Relaxed structures from a DFT study of Ti at the (11-21)[1-100] symmetric tilt grain boundary in hcp Ru

They can include metastable forms and reference structures, such as a clean host or a free molecule. Learned potentials proposed many of the starting structures, and made any amorphous part.

A bicrystal and its third vector (Ru159Ti), relaxed in r2SCAN:
160
Lattice="9.3673 0 -0.0059 -4.6836 8.9433 0.0141 -0.0162 0.0322 25.8909" pbc="T T T"
Ru 2.431 2.545 0.052
Ru 7.117 2.544 0.055
Ru 0.09 7.017 0.055
Ru 4.775 7.017 0.056
Ru 1.005 0.488 0.722
Ru 5.688 0.488 0.723
Ru -1.337 4.959 0.721
Ru 3.346 4.959 0.722
Ru 0.159 2.953 1.3
Ru 4.842 2.953 1.3
Ru -2.184 7.423 1.298
Ru 2.501 7.423 1.301
Ru 3.357 0.908 1.955
Ru 8.043 0.908 1.954
Ru 1.017 5.38 1.956
Ru 5.701 5.38 1.954
Ru 2.524 3.337 2.61
Ru 7.208 3.337 2.606
Ru 0.183 7.812 2.61
Ru 4.866 7.81 2.608
Ru 0.973 1.324 3.244
Ru 5.658 1.325 3.242
Ru -1.368 5.798 3.241
Ru 3.315 5.795 3.241
Ru 0.196 3.767 3.892
Ru 4.878 3.769 3.891
Ru -2.146 8.241 3.895
Ru 2.538 8.238 3.89
Ru 3.32 1.737 4.542
Ru 8.002 1.737 4.541
Ru 0.978 6.206 4.542
Ru 5.661 6.208 4.545
Ru -2.148 4.178 5.195
Ru 2.535 4.177 5.188
Ru 0.194 8.649 5.187
Ru -4.491 8.651 5.194
Ru 0.979 2.146 5.831
Ru 5.664 2.145 5.832
Ru -1.362 6.615 5.83
Ru 3.322 6.619 5.829
Ru 2.534 0.109 6.466
Ru 7.217 0.11 6.461
Ru 0.192 4.579 6.466
Ru 4.876 4.582 6.465
Ru 8.003 2.55 7.109
Ru 3.322 2.553 7.111
Ru 0.979 7.012 7.109
Ru 5.659 7.021 7.105
Ru 0.194 0.522 7.758
Ru 4.882 0.518 7.755
Ru -2.147 4.984 7.756
Ru 2.534 4.992 7.762
Ru 0.981 2.953 8.418
Ru 5.655 2.964 8.4
Ru -1.366 7.429 8.404
Ru 3.314 7.431 8.41
Ru 2.536 0.923 9.041
Ru 0.199 5.406 9.045
Ru 4.882 5.419 9.05
Ru 7.207 0.923 9.063
Ru -1.344 3.389 9.694
Ru 3.336 3.387 9.709
Ru 0.983 7.847 9.687
Ru -3.691 7.865 9.687
Ru 0.162 1.336 10.331
Ru 4.875 1.334 10.317
Ru -2.199 5.811 10.338
Ru 2.5 5.799 10.355
Ru 0.987 3.784 10.982
Ru 5.68 3.755 10.988
Ru -1.344 8.238 11.005
Ru 3.339 8.244 10.999
Ti 2.448 1.775 11.633
Ru 7.181 1.771 11.582
Ru 0.155 6.239 11.571
Ru 4.867 6.266 11.552
Ru 1.067 8.657 12.238
Ru -1.272 4.196 12.26
Ru 3.485 4.258 12.283
Ru -3.623 8.659 12.264
Ru 4.607 1.978 12.949
Ru -0.147 1.973 13.024
Ru -2.43 6.446 12.989
Ru 2.208 6.45 13.016
Ru 1.311 4.022 13.638
Ru 5.964 4.064 13.658
Ru -1.056 8.538 13.653
Ru 3.62 8.518 13.672
Ru -0.178 6.056 14.247
Ru 2.137 1.576 14.281
Ru 6.834 1.59 14.265
Ru 4.484 6.056 14.252
Ru -1.032 3.628 14.91
Ru 3.639 3.613 14.888
Ru -3.391 8.088 14.899
Ru 1.294 8.094 14.91
Ru 2.129 5.66 15.549
Ru -0.215 1.192 15.552
Ru 4.47 1.192 15.551
Ru -2.557 5.664 15.555
Ru 1.328 3.218 16.192
Ru 6.018 3.211 16.188
Ru -1.01 7.682 16.185
Ru 3.673 7.681 16.189
Ru 2.112 0.764 16.84
Ru 6.793 0.767 16.845
Ru -0.23 5.237 16.837
Ru 4.454 5.232 16.83
Ru -1.011 2.796 17.49
Ru 3.674 2.795 17.491
Ru -3.354 7.265 17.491
Ru 1.332 7.266 17.488
Ru 4.456 0.353 18.134
Ru 9.137 0.352 18.135
Ru 2.114 4.824 18.138
Ru 6.796 4.827 18.131
Ru 1.328 2.386 18.779
Ru 6.012 2.388 18.778
Ru -1.014 6.859 18.776
Ru 3.669 6.856 18.778
Ru -0.226 4.422 19.413
Ru 4.458 4.421 19.412
Ru -2.568 8.893 19.426
Ru 2.116 8.893 19.428
Ru -1.012 1.984 20.055
Ru 3.671 1.983 20.052
Ru -3.354 6.455 20.053
Ru 1.329 6.454 20.054
Ru 2.113 4.013 20.701
Ru 6.797 4.013 20.702
Ru -0.229 8.485 20.701
Ru 4.455 8.485 20.701
Ru 1.333 1.573 21.355
Ru 6.016 1.572 21.355
Ru -1.01 6.045 21.354
Ru 3.674 6.044 21.354
Ru -0.232 3.598 22.002
Ru 4.452 3.598 22.001
Ru -2.574 8.069 22.001
Ru 2.11 8.071 22.002
Ru 3.657 1.142 22.636
Ru 8.34 1.142 22.637
Ru 1.315 5.613 22.636
Ru 5.998 5.614 22.636
Ru 2.155 3.187 23.291
Ru 6.838 3.188 23.291
Ru -0.187 7.659 23.291
Ru 4.496 7.659 23.291
Ru 1.296 0.755 23.938
Ru 5.982 0.756 23.939
Ru -1.046 5.226 23.938
Ru 3.638 5.227 23.938
Ru -0.196 2.765 24.519
Ru 4.486 2.765 24.517
Ru -2.537 7.236 24.519
Ru 2.145 7.236 24.518
Ru 3.556 0.363 25.198
Ru 8.239 0.362 25.198
Ru 1.214 4.835 25.198
Ru 5.897 4.834 25.199
